Relaxed point defects in GaSe (P63/mmc)

Each is one defect in a periodic cell, named by the atoms that it adds and removes. Nearby atoms may have rearranged, and its site needn't be the most stable one. Unless it was free, the lattice is the bulk crystal's, which may come from another functional.

One interstitial I atom (Ga28ISe28, charge -1), relaxed in r2SCAN+rVV10:
57
Lattice="7.5076 6.5018 0 -1.8769 9.7527 0 0 0 16.1148" pbc="T T T"
I 7.494 6.508 -0.001
Se 0.008 4.314 1.825
Se 3.778 4.341 1.809
Se 1.859 7.599 1.807
Se 3.766 10.839 1.865
Se 5.509 7.673 2.043
Se 0.143 10.903 2.043
Se 5.62 13.933 2.034
Ga 1.881 5.421 2.944
Ga 0.015 2.191 3.025
Ga 5.599 5.418 3.015
Ga 0.005 8.642 3.012
Ga 3.616 8.73 3.109
Ga 5.638 11.783 3.119
Ga 2.004 11.996 3.112
Ga 0.009 2.188 5.424
Ga 1.875 5.435 5.377
Ga 5.61 5.433 5.416
Ga 0.002 8.658 5.415
Ga 3.669 8.726 5.501
Ga 5.622 11.844 5.509
Ga 1.956 11.975 5.501
Se 5.625 7.614 6.542
Se 0.029 10.84 6.537
Se 5.62 14.087 6.544
Se 0.058 4.331 6.599
Se 3.745 4.398 6.598
Se 1.841 7.562 6.606
Se 3.754 10.842 6.717
Se 1.875 5.416 9.396
Se 3.787 8.697 9.509
Se 1.883 11.859 9.513
Se 5.572 11.926 9.512
Se 0.012 2.171 9.568
Se 5.602 5.416 9.577
Se 0.004 8.642 9.57
Ga 3.673 4.282 10.61
Ga 0.008 4.414 10.603
Ga 1.959 7.531 10.615
Ga 5.629 7.6 10.696
Ga 0.02 10.822 10.696
Ga 3.754 10.824 10.736
Ga 5.622 14.068 10.689
Ga 3.621 4.26 12.998
Ga -0.006 4.476 12.993
Ga 2.009 7.533 13.008
Ga 5.623 7.613 13.098
Ga 0.03 10.838 13.098
Ga 5.616 14.066 13.089
Ga 3.748 10.835 13.169
Se 0.008 2.325 14.074
Se 5.483 5.351 14.063
Se 0.115 8.588 14.08
Se 1.863 5.421 14.248
Se 3.771 8.658 14.307
Se 1.851 11.917 14.303
Se 5.622 11.942 14.287

One interstitial I atom (Ga28ISe28, charge +1), relaxed in r2SCAN+rVV10:
57
Lattice="7.5076 6.5018 0 -1.8769 9.7527 0 0 0 16.1148" pbc="T T T"
Se 2.079 7.47 1.237
Ga -0.038 8.683 1.182
Se -0.04 11.111 1.255
Se 5.38 13.958 1.255
Se -0.027 4.377 1.717
Se 5.627 7.606 1.724
Se 3.708 10.837 1.726
Se 3.737 4.352 1.753
Ga 0.047 2.142 2.803
Ga 5.702 5.4 2.8
Ga 1.833 5.554 2.799
Ga 3.628 8.638 2.799
Ga 1.755 11.869 2.803
Ga 5.602 12.031 2.803
I 0.014 8.669 3.965
Ga 0.045 2.146 5.252
Ga 5.701 5.394 5.251
Ga 1.84 5.557 5.253
Ga 3.638 8.636 5.256
Ga 1.754 11.878 5.252
Ga 5.605 12.03 5.252
Se -0.018 4.377 6.337
Se 3.736 4.354 6.307
Se 5.63 7.6 6.332
Se 3.71 10.841 6.323
Ga -0.032 8.681 6.593
Se 2.067 7.483 6.803
Se -0.04 11.088 6.781
Se 5.4 13.971 6.785
Se -0.061 2.193 9.717
Se 1.826 5.426 9.726
Se 5.572 5.453 9.718
Se 3.716 8.7 9.721
Se 1.849 11.949 9.721
Se 5.588 11.931 9.724
Se -0.05 8.697 9.762
Ga -0.043 4.35 10.882
Ga 3.717 4.359 10.88
Ga 1.868 7.589 10.876
Ga 5.59 7.611 10.882
Ga -0.037 10.905 10.875
Ga 3.722 10.856 10.882
Ga 5.554 14.093 10.875
Ga -0.046 4.351 13.299
Ga 3.719 4.361 13.306
Ga 1.892 7.575 13.316
Ga 5.595 7.612 13.3
Ga -0.032 10.918 13.316
Ga 3.723 10.857 13.298
Ga 5.537 14.086 13.314
Se -0.046 8.69 14.44
Se -0.059 2.194 14.471
Se 1.823 5.416 14.467
Se 5.569 5.46 14.476
Se 3.724 8.704 14.469
Se 5.588 11.929 14.467
Se 1.856 11.952 14.469

One interstitial I atom (Ga28ISe28, atomic moments summing to 0.7 μB), relaxed in r2SCAN+rVV10:
57
Lattice="7.5076 6.5018 0 -1.8769 9.7527 0 0 0 16.1148" pbc="T T T"
Ga -0.023 8.644 1.049
Se 2.232 7.397 1.281
Se -0.022 11.207 1.284
Se 5.245 13.913 1.291
Se 3.717 4.327 1.816
Se -0.061 4.42 1.763
Se 5.705 7.613 1.778
Se 3.698 10.772 1.76
Ga 0.115 2.173 2.818
Ga 5.691 5.393 2.816
Ga 1.839 5.545 2.811
Ga 3.676 8.586 2.825
Ga 1.756 11.84 2.813
Ga 5.538 12.036 2.81
I 0.001 8.633 3.882
Ga 0.066 2.167 5.258
Ga 5.69 5.403 5.258
Ga 1.838 5.544 5.256
Ga 3.654 8.633 5.271
Ga 1.765 11.866 5.256
Ga 5.576 12.029 5.256
Se 3.734 4.345 6.327
Se -0.034 4.389 6.355
Se 5.649 7.609 6.352
Ga -0.031 8.674 6.446
Se 3.709 10.832 6.364
Se 2.052 7.487 6.796
Se -0.03 11.06 6.779
Se 5.411 13.985 6.784
Se -0.067 2.201 9.705
Se 1.822 5.424 9.718
Se 5.562 5.469 9.71
Se 3.708 8.71 9.71
Se 5.588 11.936 9.717
Se 1.852 11.961 9.714
Se -0.056 8.698 9.783
Ga -0.046 4.352 10.882
Ga 3.715 4.367 10.882
Ga 1.871 7.588 10.873
Ga 5.582 7.627 10.878
Ga -0.04 10.918 10.867
Ga 3.721 10.865 10.879
Ga 5.537 14.098 10.873
Ga -0.051 4.355 13.301
Ga 3.714 4.366 13.312
Ga 1.903 7.571 13.3
Ga 5.585 7.626 13.301
Ga 3.721 10.862 13.299
Ga -0.033 10.95 13.294
Ga 5.524 14.082 13.3
Se -0.046 8.706 14.349
Se -0.064 2.199 14.474
Se 1.814 5.423 14.473
Se 5.567 5.47 14.473
Se 3.716 8.714 14.476
Se 5.584 11.933 14.474
Se 1.858 11.955 14.474
